Relaxed structures from a DFT study of Cr on Al's site at the superlattice intrinsic stacking fault on (111) in Al3Sc (Pm-3m)

They can include metastable forms and reference structures, such as a clean host or a free molecule. Learned potentials proposed many of the starting structures, and made any amorphous part.

A guest at one site (Al89CrSc30, net moment 4 μB), relaxed in r2SCAN:
120
Lattice="8.6692 -5.0052 0 0 10.0104 0 -2.8897 -1.6684 23.5511" pbc="T T T"
Sc 5.778 -3.332 1.213
Al 1.45 -0.827 1.206
Al 4.33 -0.83 1.212
Al 7.232 -0.832 1.222
Al 0.002 1.671 1.213
Sc 2.892 1.674 1.213
Al 5.779 1.679 1.212
Al 1.448 4.176 1.212
Al 4.336 4.172 1.206
Al 7.228 4.179 1.214
Sc 0 6.681 1.213
Al 2.889 6.675 1.215
Al 7.227 -4.168 3.575
Sc 2.89 -1.662 3.57
Al 5.781 -1.662 3.576
Al 1.445 0.839 3.572
Al 4.337 0.839 3.574
Al 7.226 0.839 3.575
Sc 0.002 3.341 3.573
Al 2.892 3.345 3.573
Sc 5.779 3.342 3.57
Al 1.448 5.844 3.575
Al 4.334 5.844 3.573
Al 0.001 8.35 3.573
Al 4.335 -2.496 5.934
Al 7.229 -2.496 5.934
Sc 0.002 0.006 5.947
Al 2.892 0.004 5.933
Sc 5.781 0.006 5.948
Al 1.446 2.51 5.934
Al 4.34 2.51 5.933
Al 7.225 2.509 5.934
Al 0.002 5.009 5.935
Sc 2.892 5.011 5.948
Al 5.782 5.009 5.934
Al 1.449 7.515 5.932
Sc 5.785 -3.33 8.295
Al 1.456 -0.832 8.288
Al 4.331 -0.833 8.29
Al 7.236 -0.831 8.288
Al 0.004 1.683 8.287
Sc 2.895 1.675 8.294
Al 5.784 1.683 8.287
Al 1.441 4.173 8.289
Al 4.346 4.173 8.287
Al 7.221 4.173 8.289
Sc 0.005 6.68 8.294
Al 2.894 6.688 8.287
Al 7.299 -4.208 10.629
Al 5.782 -1.579 10.63
Al 1.378 0.799 10.631
Al 4.41 0.798 10.631
Al 7.157 0.799 10.632
Al 2.893 3.424 10.631
Al 1.519 5.803 10.63
Al 4.266 5.804 10.63
Al 0.003 8.429 10.63
Sc 2.894 -1.663 10.652
Sc 0.004 3.342 10.651
Sc 5.783 3.343 10.651
Al 2.893 -3.414 12.98
Sc 5.782 -3.333 12.952
Al -1.372 -0.789 12.975
Al 1.378 -0.789 12.979
Al 4.407 -0.79 12.979
Al 0.003 1.591 12.977
Al 5.782 1.591 12.98
Sc 2.893 1.672 12.957
Al -1.512 4.217 12.977
Al 1.518 4.216 12.979
Al 4.267 4.215 12.978
Sc 0.004 6.678 12.957
Al 4.343 -4.163 15.319
Al 0.004 -1.678 15.323
Sc 2.89 -1.667 15.317
Al 5.78 -1.673 15.321
Al -1.455 0.844 15.312
Al 1.459 0.841 15.32
Al 4.325 0.838 15.329
Sc 0.004 3.34 15.316
Al 2.892 3.335 15.319
Sc 5.782 3.337 15.316
Al -1.437 5.844 15.317
Al 1.44 5.851 15.329
Sc -0.019 0.017 17.624
Al 5.781 -4.998 17.679
Al 1.447 -2.472 17.719
Al 4.341 -2.502 17.676
Al 2.871 -0.01 17.718
Sc 5.785 0.002 17.664
Al -1.446 2.506 17.681
Al 1.451 2.501 17.68
Al 4.334 2.501 17.672
Al 0.006 5.015 17.672
Sc 2.896 5.008 17.664
Al -1.435 7.512 17.679
Al 2.869 -3.293 20.038
Sc 5.783 -3.333 20.042
Al -1.39 -0.828 20.04
Cr 1.449 -0.831 20.039
Al 4.29 -0.83 20.038
Al 0.028 1.627 20.039
Sc 2.919 1.717 20.042
Al 5.783 1.67 20.038
Al -1.453 4.161 20.038
Al 1.449 4.176 20.04
Al 4.345 4.193 20.038
Sc -0.023 6.634 20.043
Al 4.339 -4.167 22.399
Sc 2.914 -1.676 22.441
Al 5.784 -1.664 22.399
Al 0.024 -1.648 22.361
Al -1.444 0.841 22.403
Al 1.445 0.813 22.361
Al 4.334 0.839 22.399
Sc 0 3.343 22.4
Al 2.89 3.339 22.406
Sc 5.781 3.344 22.399
Al -1.441 5.848 22.408
Al 1.446 5.848 22.399

A guest at one site (Al89CrSc30, net moment 3.8 μB), relaxed in r2SCAN:
120
Lattice="8.6692 -5.0052 0 0 10.0104 0 -2.8897 -1.6684 23.5511" pbc="T T T"
Sc 5.778 -3.331 1.212
Al 1.443 -0.827 1.211
Al 4.334 -0.828 1.21
Al 7.223 -0.827 1.213
Al -0.001 1.674 1.212
Sc 2.888 1.674 1.211
Al 5.778 1.674 1.212
Al 1.444 4.177 1.211
Al 4.334 4.177 1.212
Al 7.224 4.178 1.211
Sc -0.001 6.68 1.211
Al 2.889 6.68 1.211
Al 7.225 -4.166 3.573
Sc 2.889 -1.662 3.568
Al 5.78 -1.661 3.573
Al 1.444 0.84 3.572
Al 4.335 0.839 3.573
Al 7.224 0.84 3.572
Sc 0 3.343 3.57
Al 2.889 3.343 3.574
Sc 5.779 3.342 3.57
Al 1.446 5.845 3.573
Al 4.334 5.845 3.572
Al 0 8.349 3.573
Al 4.336 -2.497 5.928
Al 7.229 -2.496 5.932
Sc -0.001 0.007 5.948
Al 2.891 0.003 5.931
Sc 5.783 0.007 5.943
Al 1.443 2.508 5.936
Al 4.339 2.509 5.934
Al 7.224 2.512 5.936
Al 0.002 5.01 5.934
Sc 2.89 5.009 5.944
Al 5.782 5.007 5.933
Al 1.449 7.516 5.93
Sc 5.783 -3.33 8.288
Al 1.448 -0.827 8.284
Al 4.337 -0.831 8.277
Al 7.237 -0.831 8.292
Al 0.005 1.671 8.306
Sc 2.893 1.672 8.296
Al 5.786 1.686 8.294
Al 1.44 4.17 8.297
Al 4.346 4.172 8.293
Al 7.231 4.177 8.309
Sc 0.009 6.683 8.295
Al 2.896 6.682 8.274
Al 7.304 -4.21 10.631
Sc 2.909 -1.672 10.603
Al 5.78 -1.586 10.633
Al 4.406 0.797 10.626
Al 7.151 0.798 10.627
Al 2.889 3.43 10.626
Al 1.518 5.806 10.626
Al 4.271 5.808 10.635
Al 1.395 0.78 10.663
Sc 0 3.343 10.67
Sc 5.782 3.346 10.671
Al 0.028 8.424 10.662
Al 2.872 -3.367 12.981
Sc 5.812 -3.35 12.955
Al -1.294 -0.798 12.978
Cr 1.476 -0.845 12.956
Al 4.356 -0.796 12.98
Al 0.05 1.53 12.979
Al 5.773 1.578 12.981
Sc 2.916 1.726 12.954
Al -1.535 4.202 12.981
Al 1.524 4.231 12.98
Al 4.267 4.243 12.98
Sc -0.034 6.63 12.954
Al 4.345 -4.158 15.318
Al 0.024 -1.652 15.278
Al 5.777 -1.677 15.321
Al -1.442 0.837 15.324
Al 1.448 0.811 15.275
Al 4.323 0.846 15.324
Sc -0.006 3.338 15.305
Al 2.886 3.333 15.33
Sc 5.779 3.347 15.304
Al 1.432 5.849 15.324
Al -1.44 5.851 15.328
Sc 2.902 -1.672 15.366
Al 5.781 -4.998 17.678
Al 1.433 -2.498 17.681
Al 4.342 -2.501 17.692
Sc 0 0.006 17.671
Al 2.885 0.016 17.68
Sc 5.776 0.007 17.666
Al -1.445 2.506 17.68
Al 1.445 2.504 17.67
Al 4.335 2.512 17.679
Al -0.004 5.008 17.678
Sc 2.887 5.014 17.666
Al -1.441 7.516 17.669
Al 2.889 -3.332 20.04
Sc 5.781 -3.33 20.047
Al -1.447 -0.828 20.039
Al 1.442 -0.826 20.04
Al 4.335 -0.826 20.042
Al 0 1.676 20.038
Sc 2.887 1.677 20.041
Al 5.778 1.676 20.036
Al -1.447 4.179 20.038
Al 1.443 4.178 20.037
Al 4.333 4.179 20.038
Sc -0.003 6.681 20.04
Al 4.333 -4.164 22.402
Al -0.001 -1.661 22.4
Sc 2.889 -1.661 22.402
Al 5.779 -1.66 22.401
Al -1.444 0.841 22.401
Al 1.444 0.841 22.401
Al 4.334 0.841 22.4
Sc 0 3.345 22.401
Al 2.889 3.344 22.4
Sc 5.779 3.344 22.401
Al -1.446 5.847 22.401
Al 1.445 5.846 22.399

A guest at one site (Al89CrSc30, net moment 3.8 μB), relaxed in r2SCAN:
120
Lattice="8.6692 -5.0052 0 0 10.0104 0 -2.8897 -1.6684 23.5511" pbc="T T T"
Sc 5.781 -3.333 1.214
Al 1.447 -0.829 1.212
Al 4.337 -0.829 1.211
Al 7.227 -0.83 1.212
Al 0.003 1.672 1.212
Sc 2.892 1.674 1.215
Al 5.782 1.672 1.212
Al 1.447 4.175 1.212
Al 4.337 4.176 1.212
Al 7.227 4.176 1.211
Sc 0.001 6.678 1.215
Al 2.892 6.679 1.213
Al 7.229 -4.168 3.573
Sc 2.892 -1.664 3.571
Al 5.782 -1.662 3.574
Al 1.447 0.838 3.573
Al 4.338 0.837 3.575
Al 7.226 0.839 3.574
Sc 0.003 3.342 3.571
Al 2.891 3.343 3.574
Sc 5.781 3.341 3.57
Al 1.448 5.844 3.575
Al 4.336 5.845 3.573
Al 0.002 8.348 3.574
Al 4.334 -2.495 5.934
Al 7.229 -2.496 5.933
Sc 0.001 0.004 5.945
Al 2.892 0.002 5.935
Sc 5.782 0.005 5.947
Al 1.446 2.509 5.936
Al 4.34 2.509 5.934
Al 7.224 2.509 5.935
Al 0.003 5.008 5.934
Sc 2.893 5.011 5.946
Al 5.782 5.007 5.935
Al 1.449 7.514 5.933
Sc 5.784 -3.328 8.294
Al 1.454 -0.833 8.287
Al 4.333 -0.832 8.292
Al 7.236 -0.832 8.289
Al 0.004 1.681 8.286
Sc 2.895 1.675 8.302
Al 5.784 1.681 8.29
Al 1.442 4.174 8.289
Al 4.346 4.175 8.288
Al 7.219 4.172 8.291
Sc 0.004 6.679 8.294
Al 2.894 6.69 8.288
Al 7.295 -4.211 10.631
Al 5.782 -1.578 10.641
Al 1.365 0.794 10.623
Al 4.417 0.794 10.63
Al 7.153 0.797 10.642
Sc 0.005 3.341 10.649
Al 2.89 3.437 10.623
Al 1.52 5.808 10.63
Al 4.268 5.808 10.632
Al 0 8.427 10.631
Sc 2.894 -1.658 10.652
Sc 5.779 3.34 10.653
Sc 2.872 1.684 12.907
Al 2.894 -3.415 12.972
Sc 5.784 -3.334 12.956
Al -1.369 -0.788 12.973
Al 1.381 -0.787 12.978
Al 4.389 -0.774 13.009
Al 0.002 1.593 12.983
Al 5.76 1.597 13.01
Al -1.511 4.215 12.977
Al 1.514 4.216 12.982
Al 4.267 4.214 12.979
Sc 0.004 6.677 12.956
Al 4.345 -4.163 15.321
Al 0.002 -1.674 15.324
Sc 2.866 -1.709 15.316
Al 5.757 -1.627 15.322
Al 1.505 0.844 15.32
Cr 4.335 0.837 15.292
Al -1.442 0.857 15.324
Sc -0.002 3.341 15.316
Al 2.915 3.288 15.322
Sc 5.806 3.383 15.315
Al -1.487 5.845 15.32
Al 1.429 5.831 15.324
Al 2.918 0.024 17.631
Al 4.333 2.475 17.632
Al 5.781 -5.002 17.685
Al 1.447 -2.497 17.686
Al 4.339 -2.497 17.678
Sc 0.004 0.007 17.665
Sc 5.804 -0.008 17.708
Al -1.443 2.506 17.679
Al 1.448 2.507 17.679
Al 0.004 5.01 17.678
Sc 2.891 5.008 17.664
Al -1.443 7.51 17.678
Al 2.892 -3.338 20.041
Sc 5.781 -3.333 20.044
Al -1.438 -0.827 20.041
Al 1.452 -0.826 20.031
Al 4.334 -0.83 20.04
Al 0.005 1.67 20.04
Sc 2.894 1.672 20.039
Al 5.781 1.676 20.039
Al -1.437 4.174 20.048
Al 1.451 4.176 20.04
Al 4.338 4.171 20.031
Sc 0.003 6.681 20.044
Al 4.337 -4.167 22.401
Al 0.003 -1.661 22.4
Sc 2.893 -1.663 22.399
Al 5.783 -1.664 22.403
Al -1.441 0.838 22.402
Al 1.448 0.838 22.401
Al 4.338 0.84 22.4
Sc 0.004 3.342 22.403
Al 2.894 3.343 22.399
Sc 5.782 3.343 22.399
Al -1.441 5.845 22.404
Al 1.449 5.844 22.402

A guest at one site (Al89CrSc30, net moment 3.9 μB), relaxed in r2SCAN:
120
Lattice="8.6692 -5.0052 0 0 10.0104 0 -2.8897 -1.6684 23.5511" pbc="T T T"
Sc 5.779 -3.332 1.212
Al 1.447 -0.829 1.213
Al 4.335 -0.83 1.21
Al 7.225 -0.83 1.214
Al 0.001 1.674 1.211
Sc 2.89 1.674 1.212
Al 5.782 1.672 1.213
Al 1.445 4.175 1.211
Al 4.335 4.177 1.211
Al 7.228 4.177 1.213
Sc 0.002 6.678 1.215
Al 2.892 6.679 1.211
Al 7.228 -4.167 3.573
Sc 2.891 -1.664 3.572
Al 5.782 -1.662 3.574
Al 1.446 0.839 3.572
Al 4.338 0.837 3.573
Al 7.225 0.838 3.574
Sc 0.002 3.343 3.573
Al 2.891 3.344 3.573
Sc 5.78 3.342 3.571
Al 1.449 5.844 3.574
Al 4.335 5.845 3.572
Al 0.002 8.35 3.574
Al 4.335 -2.496 5.933
Al 7.23 -2.496 5.933
Sc 0.002 0.005 5.947
Al 2.892 0.003 5.934
Sc 5.783 0.005 5.947
Al 1.445 2.509 5.935
Al 4.339 2.509 5.933
Al 7.224 2.51 5.934
Al 0.002 5.008 5.935
Sc 2.892 5.01 5.946
Al 5.782 5.007 5.933
Al 1.45 7.515 5.933
Sc 5.784 -3.331 8.293
Al 1.455 -0.831 8.287
Al 4.331 -0.832 8.29
Al 7.236 -0.832 8.291
Al 0.005 1.682 8.29
Sc 2.894 1.675 8.294
Al 5.783 1.682 8.288
Al 1.442 4.172 8.293
Al 4.345 4.174 8.288
Al 7.221 4.172 8.29
Sc 0.005 6.68 8.294
Al 2.895 6.687 8.288
Al 7.298 -4.208 10.631
Al 5.782 -1.581 10.631
Al 1.377 0.797 10.634
Al 4.407 0.799 10.631
Al 7.155 0.798 10.632
Al 2.894 3.425 10.633
Al 1.52 5.803 10.631
Al 4.269 5.804 10.631
Al 0.003 8.428 10.63
Sc 2.893 -1.662 10.651
Sc 0.005 3.342 10.663
Sc 5.783 3.342 10.651
Al 2.898 -3.413 12.974
Sc 5.786 -3.333 12.957
Al -1.371 -0.794 12.973
Al 1.378 -0.787 12.985
Al 4.404 -0.789 12.978
Al 0.007 1.577 12.982
Al 5.78 1.593 12.978
Sc 2.891 1.673 12.957
Al -1.526 4.224 12.974
Al 1.531 4.219 12.98
Al 4.266 4.216 12.984
Sc 0.004 6.674 12.956
Al 4.343 -4.167 15.312
Al 0.004 -1.669 15.314
Sc 2.893 -1.666 15.315
Al 5.78 -1.673 15.326
Al -1.443 0.841 15.323
Al 4.332 0.839 15.32
Sc 5.782 3.338 15.314
Sc -0.018 3.351 15.265
Al -1.436 5.848 15.323
Al 1.444 5.841 15.323
Al 1.454 0.87 15.36
Al 2.868 3.317 15.362
Al 5.783 -4.997 17.676
Al 1.444 -2.501 17.677
Al 4.348 -2.484 17.677
Sc -0.022 -0.039 17.663
Al 2.868 0.05 17.677
Sc 5.782 0.005 17.665
Al -1.393 2.507 17.678
Cr 1.446 2.508 17.68
Al 4.286 2.505 17.677
Al 0.027 4.967 17.676
Sc 2.918 5.053 17.663
Al -1.448 7.495 17.677
Al 2.889 -3.339 20.043
Sc 5.78 -3.329 20.042
Al -1.439 -0.824 20.044
Al 1.445 -0.825 20.035
Al 4.339 -0.83 20.036
Al 0.024 1.688 19.998
Al 5.784 1.672 20.036
Al 1.445 4.15 19.998
Al -1.444 4.177 20.038
Al 4.331 4.176 20.036
Sc -0.001 6.679 20.042
Sc 2.914 1.661 20.082
Al 4.34 -4.163 22.404
Al 0.001 -1.666 22.404
Sc 2.891 -1.663 22.399
Al 5.783 -1.665 22.401
Al -1.439 0.842 22.394
Al 1.441 0.839 22.402
Al 4.343 0.837 22.41
Sc 0.003 3.342 22.4
Al 2.89 3.348 22.4
Sc 5.782 3.345 22.399
Al -1.44 5.845 22.402
Al 1.448 5.84 22.393

A guest at one site (Al89CrSc30, net moment 3.9 μB), relaxed in r2SCAN:
120
Lattice="8.6692 -5.0052 0 0 10.0104 0 -2.8897 -1.6684 23.5511" pbc="T T T"
Sc 5.779 -3.33 1.213
Al 1.443 -0.83 1.21
Al 4.339 -0.825 1.217
Al 7.225 -0.826 1.21
Al -0.001 1.669 1.218
Sc 2.89 1.675 1.213
Al 5.803 1.689 1.172
Al 7.224 4.149 1.169
Al 1.449 4.175 1.208
Al 4.335 4.177 1.214
Al 2.894 6.678 1.21
Sc 0.025 6.665 1.254
Al 7.228 -4.171 3.568
Sc 2.891 -1.661 3.57
Al 5.78 -1.664 3.577
Al 1.448 0.842 3.576
Al 4.342 0.841 3.568
Al 7.22 0.839 3.573
Sc 0 3.342 3.57
Al 2.893 3.343 3.575
Sc 5.782 3.343 3.571
Al 1.455 5.84 3.584
Al 4.338 5.845 3.574
Al 0 8.355 3.574
Al 4.335 -2.495 5.936
Al 7.229 -2.496 5.933
Sc 0.001 0.006 5.946
Al 2.892 0.005 5.933
Sc 5.781 0.006 5.946
Al 1.445 2.509 5.935
Al 4.339 2.509 5.932
Al 7.224 2.51 5.934
Al 0.003 5.008 5.936
Sc 2.893 5.01 5.949
Al 5.783 5.009 5.934
Al 1.451 7.516 5.935
Sc 5.784 -3.33 8.296
Al 1.457 -0.832 8.287
Al 4.331 -0.832 8.29
Al 7.236 -0.832 8.288
Al 0.005 1.682 8.287
Sc 2.895 1.675 8.297
Al 5.784 1.683 8.287
Al 1.441 4.172 8.291
Al 4.347 4.174 8.288
Al 7.22 4.173 8.289
Sc 0.005 6.68 8.296
Al 2.895 6.689 8.288
Al 7.3 -4.208 10.629
Al 5.783 -1.581 10.63
Al 1.377 0.798 10.631
Al 4.409 0.797 10.631
Al 7.156 0.798 10.631
Al 2.893 3.425 10.631
Al 1.52 5.803 10.63
Al 4.267 5.804 10.631
Al 0.003 8.43 10.63
Sc 2.893 -1.663 10.652
Sc 0.004 3.342 10.653
Sc 5.784 3.342 10.654
Al 2.893 -3.414 12.98
Sc 5.783 -3.333 12.955
Al -1.372 -0.79 12.979
Al 1.377 -0.789 12.98
Al 4.408 -0.79 12.979
Al 0.004 1.589 12.979
Al 5.783 1.59 12.98
Sc 2.892 1.672 12.955
Al -1.514 4.216 12.979
Al 1.519 4.217 12.978
Al 4.267 4.217 12.98
Sc 0.003 6.677 12.954
Al 4.345 -4.162 15.321
Al 0.001 -1.675 15.324
Sc 2.892 -1.666 15.318
Al 5.78 -1.675 15.323
Al -1.451 0.84 15.321
Al 1.453 0.841 15.319
Al 4.33 0.841 15.323
Sc 0 3.339 15.313
Al 2.89 3.333 15.321
Sc 5.782 3.339 15.317
Al -1.434 5.848 15.321
Al 1.44 5.847 15.321
Al 5.784 -4.996 17.674
Al 1.442 -2.503 17.675
Al 4.339 -2.496 17.683
Sc 0.004 0.002 17.664
Al 2.894 0 17.678
Sc 5.781 0.003 17.665
Al -1.447 2.505 17.676
Al 1.443 2.509 17.668
Al 4.342 2.506 17.678
Al 0.001 5.013 17.676
Sc 2.895 5.01 17.664
Al -1.444 7.509 17.683
Al 2.895 -3.33 20.031
Sc 5.784 -3.334 20.041
Al -1.443 -0.833 20.032
Al 1.45 -0.828 20.039
Al 0 1.672 20.039
Sc 2.87 1.687 20.001
Al -1.443 4.176 20.036
Al 1.446 4.177 20.041
Al 4.337 4.173 20.039
Sc 0.004 6.677 20.041
Al 4.339 -0.802 20.079
Al 5.76 1.656 20.078
Al 4.338 -4.166 22.402
Al 0.002 -1.663 22.4
Sc 2.867 -1.706 22.4
Al 5.759 -1.621 22.401
Al 1.496 0.84 22.402
Cr 4.336 0.838 22.399
Al -1.434 0.855 22.4
Sc 0.002 3.342 22.399
Al 2.916 3.3 22.4
Sc 5.808 3.385 22.399
Al -1.492 5.843 22.4
Al 1.439 5.829 22.4
